Relaxed point defects in Ba3SiO5 (I4/mcm)

Each is one defect in a periodic cell, named by the atoms that it adds and removes. Nearby atoms may have rearranged, and its site needn't be the most stable one. Unless it was free, the lattice is the bulk crystal's, which may come from another functional.

One O vacancy (Ba24O39Si8, charge +2), relaxed in r2SCAN:
71
Lattice="-7.2989 -7.2989 0 7.2989 -7.2989 0 0 0 11.2726" pbc="T T T"
O 0.786 -12.017 1.781
O -0.939 -10.036 1.809
O 2.738 -8.24 1.809
O -4.718 -8.083 1.78
O 4.721 -6.517 1.781
O -2.735 -6.36 1.809
O 0.943 -4.563 1.809
O -0.783 -2.582 1.78
Si -0.035 -10.998 2.789
Si -3.698 -7.264 2.788
Ba 0.001 -7.3 2.805
Si 3.7 -7.337 2.788
Si 0.037 -3.602 2.787
Ba -3.648 -3.651 2.868
Ba 3.652 -3.651 2.872
Ba 0.002 -0.001 3.017
O 0.971 -10.097 3.724
O -2.797 -8.271 3.722
O 2.8 -6.33 3.722
O -0.97 -4.502 3.722
O -0.977 -11.864 3.816
O 4.565 -8.279 3.816
O -4.563 -6.321 3.816
O 0.978 -2.736 3.816
Ba 1.321 -12.228 5.634
Ba -1.326 -9.635 5.632
Ba -4.925 -8.621 5.632
Ba 2.336 -8.623 5.633
O 0.001 -7.301 5.631
Ba -2.333 -5.976 5.634
Ba 4.928 -5.979 5.633
Ba 1.327 -4.967 5.632
O -3.648 -3.651 5.629
O 3.65 -3.652 5.63
Ba -1.319 -2.375 5.633
O 0.001 -0.002 5.633
O -0.979 -11.863 7.449
O -4.562 -6.322 7.45
O 0.974 -10.101 7.544
O -2.799 -8.273 7.543
O 4.567 -8.278 7.45
O 2.798 -6.33 7.542
O -0.969 -4.502 7.542
O 0.98 -2.737 7.45
Ba 0.001 -0.001 8.249
Ba -3.647 -3.65 8.395
Ba 3.65 -3.65 8.391
Si -0.036 -11 8.478
Si -3.698 -7.264 8.478
Ba 0.003 -7.301 8.462
Si 3.7 -7.336 8.477
Si 0.038 -3.602 8.478
O 0.783 -12.022 9.485
O -0.938 -10.036 9.457
O 2.737 -8.24 9.456
O -4.719 -8.082 9.486
O 4.717 -6.514 9.485
O -2.734 -6.361 9.456
O 0.942 -4.565 9.457
O -0.781 -2.583 9.486
Ba -1.439 -12.197 11.27
Ba 1.278 -9.626 11.27
Ba 4.898 -8.741 11.268
Ba -2.324 -8.575 11.269
O 0.001 -7.3 11.267
Ba 2.326 -6.027 11.27
Ba -4.894 -5.858 11.268
Ba -1.274 -4.975 11.269
O -3.648 -3.651 11.267
O 3.65 -3.651 11.267
Ba 1.442 -2.404 11.268

One O vacancy (Ba24O39Si8, charge +1, atomic moments summing to 0.3 μB), relaxed in r2SCAN:
71
Lattice="-7.2989 -7.2989 0 7.2989 -7.2989 0 0 0 11.2726" pbc="T T T"
O 0.859 -11.948 1.811
O -0.926 -10.02 1.822
O -4.645 -8.162 1.812
O 2.722 -8.227 1.822
O -2.718 -6.375 1.822
O 4.651 -6.442 1.811
O 0.928 -4.58 1.823
O -0.859 -2.652 1.81
Si -0.015 -10.971 2.804
Si -3.669 -7.285 2.804
Ba 0.001 -7.3 2.81
Si 3.673 -7.316 2.804
Ba -3.647 -3.651 2.847
Ba 3.651 -3.651 2.847
Si 0.016 -3.629 2.803
Ba 0.001 -0.002 2.941
O -0.958 -11.863 3.809
O 0.958 -10.061 3.764
O -2.758 -8.256 3.765
O 4.565 -8.258 3.809
O -4.562 -6.343 3.808
O 2.763 -6.344 3.763
O -0.957 -4.539 3.764
O 0.957 -2.736 3.809
Ba 1.324 -12.245 5.631
Ba -1.319 -9.629 5.633
Ba -4.944 -8.623 5.632
Ba 2.33 -8.62 5.632
O 0.001 -7.301 5.633
Ba -2.327 -5.981 5.634
Ba 4.946 -5.977 5.633
Ba 1.321 -4.972 5.633
O -3.648 -3.651 5.63
O 3.65 -3.651 5.63
Ba -1.322 -2.355 5.633
O 0.001 -0.001 5.633
O -0.956 -11.864 7.456
O 0.961 -10.064 7.502
O -2.762 -8.258 7.502
O 4.565 -8.257 7.457
O -4.564 -6.342 7.457
O 2.761 -6.344 7.5
O -0.955 -4.538 7.502
O 0.961 -2.737 7.457
Ba 0.001 0 8.326
Ba -3.649 -3.65 8.419
Ba 3.651 -3.651 8.419
Si -0.013 -10.973 8.462
Si -3.672 -7.285 8.462
Ba 0.003 -7.301 8.459
Si 3.672 -7.315 8.462
Si 0.018 -3.629 8.462
O -0.924 -10.02 9.442
O 2.721 -8.226 9.443
O -2.719 -6.374 9.442
O 0.928 -4.581 9.443
O 0.859 -11.95 9.456
O -4.65 -8.157 9.455
O 4.648 -6.438 9.454
O -0.856 -2.651 9.455
Ba -1.379 -12.221 11.269
Ba 1.302 -9.627 11.27
Ba 4.921 -8.679 11.268
Ba -2.325 -8.601 11.268
O 0.001 -7.3 11.267
Ba 2.328 -6 11.269
Ba -4.92 -5.921 11.27
Ba -1.299 -4.974 11.267
O -3.648 -3.651 11.267
O 3.651 -3.651 11.268
Ba 1.381 -2.38 11.27

One Ba vacancy (Ba23O40Si8, charge -2), relaxed in r2SCAN:
71
Lattice="-7.2989 -7.2989 0 7.2989 -7.2989 0 0 0 11.2726" pbc="T T T"
Ba -1.235 -12.189 0
Ba 4.868 -8.629 0.002
Ba 2.318 -6.083 -0.001
Ba -5.001 -5.899 0.003
Ba -1.303 -4.956 0
O -3.566 -3.703 -0.001
O 3.638 -3.68 -0.001
Ba 1.321 -2.329 0.001
O -4.581 -8.234 1.834
O -2.725 -6.384 1.814
O 0.944 -4.57 1.837
O -0.92 -2.708 1.842
O 0.858 -11.993 1.93
O -1.043 -10.089 1.924
O 2.754 -8.192 1.92
O 4.616 -6.334 1.854
Ba 3.478 -10.855 2.674
Ba 0.093 -7.468 2.671
Si -0.032 -10.978 2.845
Si -3.644 -7.298 2.809
Si 0.001 -3.652 2.82
Ba 3.643 -3.653 2.811
Ba -0.002 -0.009 2.807
Si 3.696 -7.252 2.853
O 0.931 -10.016 3.773
O -2.726 -8.229 3.801
O 4.634 -8.173 3.835
O -4.574 -6.378 3.799
O 2.778 -6.313 3.836
O -0.917 -4.574 3.811
O 0.936 -2.72 3.802
O -0.921 -11.863 3.907
Ba 1.34 -12.273 5.634
O -3.666 -10.926 5.641
O 3.629 -10.922 5.626
Ba -1.326 -9.612 5.639
Ba -4.965 -8.618 5.638
Ba 2.341 -8.611 5.636
O -7.275 -7.317 5.631
O 0.028 -7.321 5.634
Ba -2.308 -5.958 5.636
Ba 4.985 -5.964 5.637
Ba 1.306 -4.983 5.639
Ba -1.335 -2.347 5.634
O -0.912 -11.871 7.366
O 4.635 -8.173 7.437
O 2.775 -6.319 7.438
O 0.935 -10.019 7.501
O -2.724 -8.222 7.473
O -4.577 -6.374 7.472
O -0.923 -4.57 7.462
O 0.929 -2.716 7.47
Si -0.029 -10.981 8.429
Si 3.697 -7.255 8.42
Si -3.646 -7.294 8.464
Si -0.002 -3.651 8.452
Ba 3.64 -3.652 8.46
Ba -0.002 -0.008 8.463
Ba 3.481 -10.856 8.6
Ba 0.096 -7.472 8.603
O 0.86 -11.992 9.349
O -1.045 -10.091 9.342
O -4.582 -8.232 9.437
O 2.758 -8.197 9.356
O 4.616 -6.334 9.417
O 0.944 -4.57 9.431
O -0.92 -2.707 9.436
O -2.732 -6.377 9.46
Ba -2.246 -8.648 11.271
O 7.27 -7.313 11.271
O -0.051 -7.218 11.269

One Ba vacancy (Ba23O40Si8, charge -1, atomic moments summing to 0.8 μB), relaxed in r2SCAN:
71
Lattice="-7.2989 -7.2989 0 7.2989 -7.2989 0 0 0 11.2726" pbc="T T T"
Ba -1.232 -12.186 0
Ba -2.3 -8.681 0
Ba 4.911 -8.585 0.001
O 7.278 -7.308 0
O -0.08 -7.124 -0.001
Ba -5.034 -5.953 0.001
Ba 2.364 -6.041 -0.001
Ba -1.347 -4.999 0
O -3.473 -3.732 0
O 3.644 -3.67 -0.001
Ba 1.306 -2.343 0
O -4.587 -8.239 1.828
O -2.736 -6.392 1.8
O 0.927 -4.588 1.823
O -0.937 -2.726 1.826
O 0.884 -11.969 1.912
O -1.02 -10.065 1.908
O 2.751 -8.196 1.899
O 4.616 -6.333 1.852
Si -0.016 -10.964 2.832
Ba 3.508 -10.857 2.774
Ba 0.093 -7.441 2.77
Si -3.651 -7.304 2.805
Si 3.689 -7.259 2.842
Ba 7.295 -7.299 2.816
Si -0.01 -3.663 2.808
Ba 3.652 -3.655 2.82
O 0.934 -10.012 3.786
O -2.725 -8.228 3.797
O 4.625 -8.182 3.828
O -4.573 -6.377 3.796
O 2.768 -6.324 3.83
O -0.927 -4.582 3.806
O 0.925 -2.728 3.788
O -0.916 -11.861 3.881
Ba 1.328 -12.276 5.635
O 3.632 -10.922 5.632
Ba -1.33 -9.623 5.638
Ba -4.968 -8.622 5.637
Ba 2.348 -8.604 5.636
O -7.279 -7.317 5.634
O 0.028 -7.317 5.637
Ba -2.318 -5.967 5.636
Ba 4.986 -5.962 5.637
Ba 1.309 -4.968 5.638
O 3.633 -3.632 5.639
Ba -1.32 -2.344 5.635
O -0.911 -11.866 7.391
O 4.627 -8.183 7.443
O 2.766 -6.327 7.443
O 0.937 -10.015 7.487
O -2.724 -8.223 7.477
O -4.575 -6.374 7.475
O -0.932 -4.579 7.466
O 0.921 -2.726 7.484
Si -0.014 -10.966 8.441
Si 3.69 -7.261 8.43
Ba 3.509 -10.858 8.499
Ba 0.094 -7.442 8.501
Si -3.652 -7.301 8.467
Ba 7.295 -7.299 8.456
Si -0.013 -3.662 8.464
Ba 3.651 -3.656 8.451
O 0.885 -11.969 9.364
O -1.021 -10.067 9.36
O -4.588 -8.238 9.442
O 2.754 -8.199 9.375
O 4.616 -6.333 9.42
O 0.926 -4.589 9.445
O -0.937 -2.726 9.45
O -2.741 -6.387 9.474

One interstitial O atom (Ba24O41Si8, charge -2), loosely relaxed in r2SCAN:
73
Lattice="-7.2989 -7.2989 0 7.2989 -7.2989 0 0 0 11.2726" pbc="T T T"
Ba -1.368 -4.972 0.04
Ba 1.322 -2.282 0.045
Ba -4.944 -6.005 0.08
Ba 2.309 -5.962 0.075
O -0.703 -10.248 1.571
O 2.732 -8.234 1.81
O 4.585 -6.383 1.807
O 0.9 -4.554 1.82
O -0.945 -2.706 1.813
O -2.898 -6.06 1.94
O 1.084 -12.031 2.02
O -2.477 -8.47 2.014
O -4.89 -8.051 1.953
Ba -3.485 -10.716 2.723
Ba -0.228 -7.463 2.721
Si 0.061 -11.01 2.777
Si -3.565 -7.381 2.798
Ba -7.248 -7.287 2.843
Si 3.657 -7.306 2.801
Ba -3.66 -3.708 2.843
Si -0.022 -3.632 2.807
O -0.972 -11.821 3.764
O 0.872 -9.977 3.765
O 4.584 -8.233 3.79
O 2.741 -6.387 3.794
O -0.944 -4.547 3.804
O 0.892 -2.711 3.806
O -4.545 -6.391 3.89
O -2.842 -8.104 4.254
Ba 1.346 -12.296 5.531
Ba 1.326 -4.975 5.508
O 3.647 -10.899 5.628
Ba -4.991 -8.601 5.615
Ba 2.32 -8.612 5.577
O 7.25 -7.297 5.624
Ba -2.348 -5.958 5.622
Ba 4.963 -5.967 5.581
Ba -1.322 -2.329 5.638
Ba -1.337 -9.616 5.707
O 0.02 -7.304 5.704
O 3.652 -3.669 5.703
O -0.845 -11.968 7.431
O 1.02 -10.103 7.429
O -4.599 -6.355 7.389
O 2.705 -6.357 7.416
O 4.567 -8.213 7.476
O -0.914 -4.587 7.49
O 0.94 -2.735 7.488
O -2.725 -8.227 7.584
Si 0.081 -11.029 8.4
Ba -7.278 -7.292 8.43
Si 3.623 -7.271 8.425
Si -3.711 -7.241 8.435
Ba 0.052 -7.218 8.408
Ba -3.661 -3.667 8.431
Ba 3.568 -3.699 8.405
Si 0.012 -3.659 8.468
O -0.855 -10.091 9.346
O 0.988 -11.937 9.419
O 2.671 -8.174 9.402
O -4.684 -8.134 9.41
O -2.817 -6.264 9.405
O 4.525 -6.319 9.404
O 0.949 -4.596 9.437
O -0.913 -2.734 9.453
Ba -2.301 -8.645 10.943
Ba -1.315 -12.296 11.22
O 3.646 -10.903 11.19
Ba 1.348 -9.633 11.223
O 0.002 -7.277 11.215
O 7.253 -7.297 11.194
O 3.628 -3.652 11.218
Ba 4.957 -8.608 11.258

One interstitial O atom (Ba24O41Si8, charge -1, atomic moments summing to 0.9 μB), loosely relaxed in r2SCAN:
73
Lattice="-7.2989 -7.2989 0 7.2989 -7.2989 0 0 0 11.2726" pbc="T T T"
Ba 4.966 -8.616 0.022
Ba -4.95 -5.998 0.016
Ba -1.337 -4.976 0.004
Ba 1.324 -2.311 0.004
O -0.705 -10.249 1.485
O 2.695 -8.196 1.804
O 4.546 -6.345 1.803
O 0.933 -4.582 1.821
O -0.919 -2.729 1.814
O -4.727 -8.134 1.872
O -2.815 -6.221 1.873
O 1.071 -12.018 1.962
O -2.309 -8.639 2.523
Si 0.044 -10.993 2.721
Ba -7.201 -7.279 2.803
Si -3.6 -7.349 2.83
Ba 0.013 -7.287 2.762
Si 3.639 -7.288 2.791
Ba -3.668 -3.748 2.802
Si 0.004 -3.653 2.805
Ba 3.641 -3.665 2.765
O -0.982 -11.817 3.71
O 0.866 -9.965 3.708
O 4.571 -8.22 3.762
O 2.719 -6.367 3.795
O -4.612 -6.338 3.794
O -0.921 -4.576 3.794
O 0.928 -2.728 3.794
O -2.951 -7.995 4.288
Ba 1.318 -12.269 5.562
O 3.626 -10.906 5.616
Ba -1.336 -9.616 5.563
Ba 2.314 -8.614 5.583
O 0.005 -7.286 5.648
O 7.257 -7.276 5.616
Ba 4.965 -5.963 5.586
Ba 1.31 -4.957 5.626
O 3.637 -3.655 5.647
Ba -1.339 -2.31 5.589
Ba -5.037 -8.61 5.68
Ba -2.34 -5.911 5.681
O -0.921 -11.89 7.43
O 0.94 -10.027 7.427
O 4.576 -8.226 7.427
O 2.717 -6.369 7.425
O -2.725 -8.222 7.49
O -4.596 -6.352 7.464
O -0.953 -4.548 7.486
O 0.9 -2.697 7.487
Ba -0.014 -14.58 8.441
Si 0.004 -10.952 8.406
Ba -3.637 -10.921 8.415
Ba 3.631 -10.933 8.441
Si -3.665 -7.283 8.446
Ba -0.027 -7.313 8.42
Si 3.645 -7.297 8.404
Si -0.02 -3.63 8.466
O 0.926 -11.871 9.406
O -0.934 -10.014 9.366
O -4.602 -8.211 9.421
O 2.716 -8.223 9.384
O 4.571 -6.367 9.385
O -2.738 -6.346 9.422
O 0.919 -4.569 9.426
O -0.941 -2.709 9.46
Ba -1.319 -12.302 11.212
O 3.659 -10.935 11.216
Ba 1.353 -9.629 11.215
Ba -2.311 -8.634 11.244
O 0.006 -7.284 11.226
O 7.285 -7.308 11.215
Ba 2.324 -5.978 11.225
O 3.633 -3.656 11.224

One interstitial Ba atom (Ba25O40Si8, charge +2), loosely relaxed in r2SCAN:
73
Lattice="-7.2989 -7.2989 0 7.2989 -7.2989 0 0 0 11.2726" pbc="T T T"
O 3.622 -10.957 0.054
Ba 1.342 -9.628 0.148
Ba -1.392 -4.987 0.142
O -0.028 -7.309 0.542
O 0.883 -12.077 1.746
O -4.774 -8.184 1.688
O 4.759 -6.464 1.683
O -1.187 -10.537 1.821
O 1.106 -4.086 1.801
O -0.958 -2.536 1.765
O 2.821 -8.18 2.018
O -2.872 -6.428 2.026
Si -0.058 -11.276 2.794
Ba 3.639 -10.947 2.805
Ba -1.027 -8.311 2.793
Si -3.983 -7.333 2.827
Si 3.94 -7.285 2.821
Ba 7.273 -7.313 2.781
Ba 0.98 -6.31 2.799
Ba 3.602 -3.638 2.836
Si -0.001 -3.343 2.795
O 0.809 -10.153 3.618
O -0.86 -4.465 3.628
O -3.231 -8.413 3.844
O 4.786 -8.212 3.846
O -4.857 -6.41 3.828
O 3.192 -6.184 3.816
O -0.853 -12.143 3.913
O 0.82 -2.486 3.904
O -0.024 -7.312 5.049
O 3.624 -10.96 5.506
Ba 2.289 -8.675 5.463
Ba -2.336 -5.942 5.463
Ba 1.296 -12.284 5.699
O 3.623 -3.657 5.713
Ba -1.34 -2.338 5.717
Ba -1.391 -9.736 5.761
Ba -5.051 -8.581 5.794
Ba 4.994 -6.031 5.785
Ba 1.335 -4.888 5.757
O 7.271 -7.313 5.886
O 0.874 -9.914 7.386
O -2.555 -8.115 7.415
O 2.508 -6.502 7.41
O -0.917 -4.713 7.384
O 4.357 -8.373 7.456
O -4.417 -6.255 7.457
O -1.003 -11.735 7.605
O 0.963 -2.899 7.611
Ba 3.624 -10.962 8.438
Si 3.479 -7.381 8.403
Si -3.529 -7.238 8.406
Ba 3.628 -3.67 8.429
Ba -0.007 -14.562 8.463
Si 0.045 -10.82 8.478
Ba -0.021 -7.312 8.462
Si -0.092 -3.808 8.48
O -4.497 -8.242 9.272
O 4.45 -6.376 9.267
O 1.016 -11.779 9.372
O -1.071 -2.863 9.378
O -0.773 -9.851 9.521
O 2.572 -8.191 9.508
O -2.625 -6.419 9.507
O 0.728 -4.781 9.519
Ba -1.308 -12.319 11.106
Ba -2.46 -8.69 11.108
O 7.278 -7.31 11.071
Ba 2.412 -5.936 11.11
O 3.621 -3.66 11.104
Ba 1.25 -2.294 11.087
Ba 4.948 -8.63 11.169
Ba -4.99 -5.99 11.188

One interstitial Ba atom (Ba25O40Si8, charge +1, atomic moments summing to 0.6 μB), loosely relaxed in r2SCAN:
73
Lattice="-7.2989 -7.2989 0 7.2989 -7.2989 0 0 0 11.2726" pbc="T T T"
O 3.607 -10.948 0.042
Ba 1.338 -9.628 0.142
Ba -1.372 -5 0.148
O -0.003 -7.278 0.458
O 0.911 -12.079 1.738
O -4.802 -8.171 1.744
O 4.856 -6.576 1.653
O 0.979 -4.141 1.704
O -1.006 -2.525 1.786
O -1.208 -10.634 1.866
O 2.827 -8.172 2.014
O -2.892 -6.403 1.971
Ba -1.022 -8.337 2.625
Si -0.038 -11.312 2.81
Ba 3.63 -10.952 2.812
Si -3.961 -7.298 2.837
Si 3.975 -7.301 2.803
Ba 3.451 -3.486 2.812
Si -0.039 -3.375 2.773
Ba -0.002 -0.037 2.795
Ba 1.002 -6.311 2.984
O 0.819 -10.162 3.612
O -0.919 -4.446 3.65
O -4.831 -6.344 3.819
O 3.293 -6.14 3.756
O -3.191 -8.307 3.91
O 4.765 -8.243 3.866
O 0.829 -2.518 3.858
O -0.751 -12.215 3.951
O -0.053 -7.328 5.161
Ba 2.3 -8.674 5.466
Ba -2.335 -5.956 5.457
O 3.615 -10.942 5.55
Ba 1.314 -12.274 5.721
Ba -1.375 -9.702 5.701
O 3.622 -3.624 5.739
Ba -1.341 -2.353 5.709
Ba -5.048 -8.57 5.81
Ba 4.992 -6.017 5.756
Ba 1.359 -4.846 5.78
O -0.025 -0.034 5.875
O 0.869 -9.907 7.387
O -2.552 -8.114 7.417
O 2.539 -6.518 7.383
O -0.941 -4.686 7.386
O 4.405 -8.368 7.505
O -4.433 -6.273 7.457
O -0.991 -11.752 7.594
O 0.946 -2.868 7.621
Si 3.488 -7.373 8.413
Ba -0.026 -7.309 8.449
Si -3.531 -7.244 8.405
Ba -3.657 -3.678 8.437
Ba 3.647 -3.687 8.438
Ba -0.049 -14.538 8.46
Si 0.043 -10.824 8.47
Si -0.089 -3.809 8.479
O -4.493 -8.254 9.268
O 4.437 -6.357 9.286
O 1.025 -11.775 9.362
O -1.058 -2.891 9.413
O -0.787 -9.873 9.517
O 2.566 -8.189 9.502
O -2.648 -6.392 9.495
O 0.759 -4.791 9.483
O -0.002 -0.011 11.043
Ba -1.319 -12.326 11.127
Ba -2.494 -8.701 11.089
Ba 4.946 -8.64 11.147
O 3.586 -3.658 11.119
Ba 1.233 -2.284 11.065
Ba -4.981 -5.997 11.184
Ba 2.367 -5.96 11.177

One interstitial Si atom (Ba24O40Si9, charge +4), loosely relaxed in r2SCAN:
73
Lattice="-7.2989 -7.2989 0 7.2989 -7.2989 0 0 0 11.2726" pbc="T T T"
Ba 1.377 -9.582 0.026
O -7.259 -7.321 0.145
Ba -1.49 -4.98 0.059
O -0.907 -7.905 1.042
O 0.728 -11.667 1.71
O -3.525 -8.472 1.692
O 2.723 -8.089 1.849
O 4.597 -6.264 1.801
O 0.924 -4.572 1.785
O -0.982 -2.762 1.769
O -3.162 -5.848 1.959
Si -1.872 -8.661 2.051
O -1.468 -10.209 2.186
Ba 3.666 -10.663 2.775
Si 3.743 -7.226 2.803
Si -3.566 -7.13 2.778
Si 0.005 -3.598 2.765
Si -0.095 -10.982 2.914
Ba 7.176 -7.337 2.858
Ba 3.401 -3.878 2.894
Ba 0.461 -6.953 3.136
O -2.154 -7.859 3.493
O 0.983 -2.607 3.633
O 0.707 -9.824 3.702
O 4.681 -8.189 3.728
O -4.754 -6.973 3.793
O -0.811 -4.528 3.834
O -0.79 -12.023 3.923
O 2.883 -6.314 3.874
O -3.648 -3.655 5.397
O -3.628 -10.894 5.525
Ba 1.347 -12.305 5.576
Ba 2.379 -8.66 5.622
Ba -2.305 -5.894 5.601
Ba -1.31 -9.615 5.732
O 0.064 -7.237 5.737
Ba 5.019 -6.009 5.687
Ba 1.311 -4.882 5.705
Ba -1.327 -2.34 5.666
Ba -5.06 -8.656 5.808
O -0.035 -0.056 5.796
O -4.47 -6.224 7.249
O 1.059 -10.159 7.313
O 2.728 -6.354 7.43
O -1.017 -4.557 7.438
O -1.008 -11.767 7.53
O 4.447 -8.347 7.511
O -2.739 -8.203 7.579
O 1.017 -2.93 7.598
Ba 0.051 -7.257 8.278
Ba 3.58 -3.915 8.286
Si 0.122 -10.953 8.394
Ba 3.643 -10.948 8.423
Si 3.581 -7.328 8.448
Ba 7.231 -7.275 8.443
Si -3.737 -7.138 8.356
Si -0.069 -3.757 8.505
O -4.818 -7.987 9.262
O 0.965 -11.965 9.359
O -0.553 -9.856 9.403
O 4.567 -6.415 9.392
O -2.842 -6.263 9.422
O 2.548 -8.101 9.459
O 0.699 -4.823 9.502
O -0.914 -2.751 9.479
Ba -2.54 -8.846 10.402
O 3.595 -3.706 10.991
Ba -1.305 -12.297 11.193
O 3.607 -10.849 11.185
Ba 4.975 -8.587 11.216
Ba -5.032 -5.909 11.223
Ba 2.379 -5.904 11.212
Ba 1.253 -2.331 11.163

One interstitial Si atom (Ba24O40Si9, charge +3, atomic moments summing to 0.5 μB), loosely relaxed in r2SCAN:
73
Lattice="-7.2989 -7.2989 0 7.2989 -7.2989 0 0 0 11.2726" pbc="T T T"
Ba 1.377 -9.593 0.038
O 7.278 -7.294 0.046
Ba -1.498 -4.993 0.092
O -0.904 -7.9 1.058
O -3.501 -8.614 1.626
O 0.748 -11.691 1.721
O 2.718 -8.101 1.845
O 4.593 -6.273 1.796
O 0.948 -4.559 1.798
O -0.945 -2.736 1.757
O -3.145 -5.924 1.917
Si -1.898 -8.639 2.079
O -1.407 -10.193 2.174
Si -3.861 -7.159 2.664
Ba 3.664 -10.737 2.785
Ba 7.238 -7.29 2.848
Si 3.741 -7.241 2.8
Si 0.027 -3.575 2.763
Si -0.08 -10.982 2.912
Ba 3.445 -3.882 2.887
Ba 0.428 -6.945 3.128
O -2.228 -7.917 3.507
O 1.003 -2.596 3.647
O 0.765 -9.867 3.721
O 4.681 -8.203 3.72
O -0.808 -4.499 3.821
O -0.79 -12.024 3.918
O 2.874 -6.328 3.866
O -4.585 -6.775 4.058
O 3.656 -10.927 5.432
O -3.629 -10.912 5.517
Ba -2.341 -5.925 5.51
Ba 1.34 -12.289 5.608
Ba 2.394 -8.651 5.617
Ba -1.322 -9.602 5.687
O 0.064 -7.241 5.715
Ba 5.02 -6.019 5.682
Ba 1.302 -4.879 5.709
Ba -1.332 -2.346 5.664
Ba -5.05 -8.652 5.803
O -0.036 -0.054 5.796
O 1.039 -10.112 7.32
O -4.452 -6.2 7.281
O 2.716 -6.358 7.428
O -1.018 -4.557 7.444
O -1.022 -11.739 7.523
O 4.444 -8.343 7.524
O -2.732 -8.205 7.558
O 1.018 -2.934 7.617
Ba 0.022 -7.247 8.257
Ba 3.572 -3.909 8.281
Si 0.111 -10.929 8.389
Si -3.71 -7.139 8.355
Ba -3.642 -3.662 8.419
Si 3.568 -7.324 8.453
Ba 7.232 -7.275 8.468
Si -0.072 -3.764 8.522
O -4.795 -7.998 9.25
O 0.953 -11.949 9.34
O -0.561 -9.849 9.415
O 4.553 -6.409 9.393
O -2.797 -6.288 9.425
O 2.538 -8.096 9.469
O 0.687 -4.839 9.516
O -0.912 -2.753 9.493
Ba -2.535 -8.84 10.428
O 3.586 -3.729 10.948
Ba -1.309 -12.29 11.189
O 3.606 -10.857 11.186
Ba 4.97 -8.594 11.222
Ba -5.027 -5.918 11.198
Ba 2.371 -5.901 11.216
Ba 1.275 -2.283 11.206

O in place of one Ba atom (Ba23O41Si8, charge -2), loosely relaxed in r2SCAN:
72
Lattice="-7.2989 -7.2989 0 7.2989 -7.2989 0 0 0 11.2726" pbc="T T T"
Ba -1.299 -12.336 0.168
Ba 5.04 -8.6 0.167
Ba -5.031 -5.995 0.166
Ba 1.305 -2.261 0.166
O -0.842 -9.835 1.72
O 2.539 -8.148 1.724
O -2.532 -6.447 1.727
O 0.848 -4.762 1.722
O -4.351 -8.297 1.844
O 4.358 -6.297 1.847
O -0.999 -2.942 1.849
O 1.009 -11.652 1.851
Ba -3.647 -10.947 2.784
Si 0 -10.762 2.78
Si -3.46 -7.295 2.78
Ba 0.002 -7.298 2.773
Si 3.467 -7.301 2.78
Si 0.007 -3.833 2.78
Ba -3.644 -3.652 2.78
O -1.059 -11.593 3.703
O 4.298 -8.357 3.707
O -4.291 -6.241 3.709
O 1.067 -3.003 3.704
O 0.888 -9.884 3.845
O -2.585 -8.192 3.839
O 2.59 -6.408 3.84
O -0.885 -4.709 3.844
O -7.295 -7.299 4.554
Ba 1.328 -12.342 5.397
Ba -5.041 -8.623 5.398
Ba 5.047 -5.974 5.398
Ba -1.319 -2.253 5.398
O -3.645 -10.947 5.59
O -3.645 -3.648 5.588
Ba -1.321 -9.626 5.681
Ba 2.332 -8.621 5.681
O 0.004 -7.297 5.745
Ba -2.325 -5.977 5.681
Ba 1.329 -4.967 5.681
O -7.296 -7.296 6.051
O -0.913 -11.913 7.372
O 4.618 -8.215 7.372
O -4.611 -6.38 7.372
O 0.917 -2.685 7.369
O 0.983 -10.104 7.496
O -2.797 -8.272 7.498
O 2.808 -6.32 7.496
O -0.978 -4.496 7.499
Si -0.002 -11.04 8.419
Ba -3.647 -10.947 8.408
Si -3.739 -7.291 8.42
Ba 0.003 -7.303 8.424
Si 3.745 -7.304 8.419
Ba -3.648 -3.65 8.411
Si 0.009 -3.557 8.419
Ba -7.297 -7.298 8.561
O -0.959 -10.097 9.364
O 2.802 -8.26 9.364
O -2.802 -6.335 9.371
O 0.967 -4.497 9.365
O 0.877 -11.963 9.455
O -4.663 -8.176 9.45
O 4.667 -6.423 9.455
O -0.87 -2.634 9.455
O 0.004 -7.298 11.05
O -3.645 -10.947 11.235
Ba 1.324 -9.624 11.153
Ba -2.32 -8.613 11.153
O -7.295 -7.298 11.151
Ba 2.328 -5.979 11.153
Ba -1.318 -4.975 11.152
O -3.645 -3.647 11.235
